Relaxed crystal structures

WTe2 (R-3m), relaxed in r2SCAN+rVV10:
{"group": "R-3m", "cell": {"a": 3.541, "c": 43.213}, "sites": [["W", "6c", 0, 0, 0.0845], ["Te", "6c", 0, 0, 0.2904], ["Te", "6c", 0, 0, 0.2072]]}

Y4As2Te3 (R-3m), relaxed in r2SCAN+rVV10:
{"group": "R-3m", "cell": {"a": 4.246, "c": 52.002}, "sites": [["Te", "3a", 0, 0, 0], ["Y", "6c", 0, 0, 0.2943], ["As", "6c", 0, 0, 0.3997], ["Y", "6c", 0, 0, 0.1019], ["Te", "6c", 0, 0, 0.1997]]}

ThTe2 (R-3m), relaxed in r2SCAN+rVV10:
{"group": "R-3m", "cell": {"a": 4.523, "c": 20.597}, "sites": [["Th", "3a", 0, 0, 0], ["Te", "6c", 0, 0, 0.2487]]}

Lu2Te3 (R-3m), relaxed in r2SCAN+rVV10:
{"group": "R-3m", "cell": {"a": 4.263, "c": 31.215}, "sites": [["Lu", "6c", 0, 0, 0.3964], ["Te", "3a", 0, 0, 0], ["Te", "6c", 0, 0, 0.2204]]}

Ca2Y2Te5 (R-3m), relaxed in r2SCAN+rVV10:
{"group": "R-3m", "cell": {"a": 4.422, "c": 53.748}, "sites": [["Te", "3a", 0, 0, 0], ["Ca", "6c", 0, 0, 0.2989], ["Te", "6c", 0, 0, 0.4023], ["Y", "6c", 0, 0, 0.1058], ["Te", "6c", 0, 0, 0.199]]}

Ca3Y4Te9 (R-3m), relaxed in r2SCAN+rVV10:
{"group": "R-3m", "cell": {"a": 4.409, "c": 95.79}, "sites": [["Ca", "3a", 0, 0, 0], ["Te", "6c", 0, 0, 0.3139], ["Y", "6c", 0, 0, 0.3734], ["Te", "6c", 0, 0, 0.0562], ["Te", "6c", 0, 0, 0.2423], ["Y", "6c", 0, 0, 0.4405], ["Te", "6c", 0, 0, 0.1279], ["Ca", "6c", 0, 0, 0.1861], ["Te", "3b", 0, 0, 0.5]]}

Ca3Y4Te9 (R-3m), relaxed in r2SCAN:
{"group": "R-3m", "cell": {"a": 4.438, "c": 97.549}, "sites": [["Ca", "3a", 0, 0, 0], ["Te", "6c", 0, 0, 0.3142], ["Y", "6c", 0, 0, 0.3729], ["Te", "6c", 0, 0, 0.0553], ["Te", "6c", 0, 0, 0.2411], ["Y", "6c", 0, 0, 0.4413], ["Te", "6c", 0, 0, 0.1284], ["Ca", "6c", 0, 0, 0.1858], ["Te", "3b", 0, 0, 0.5]]}
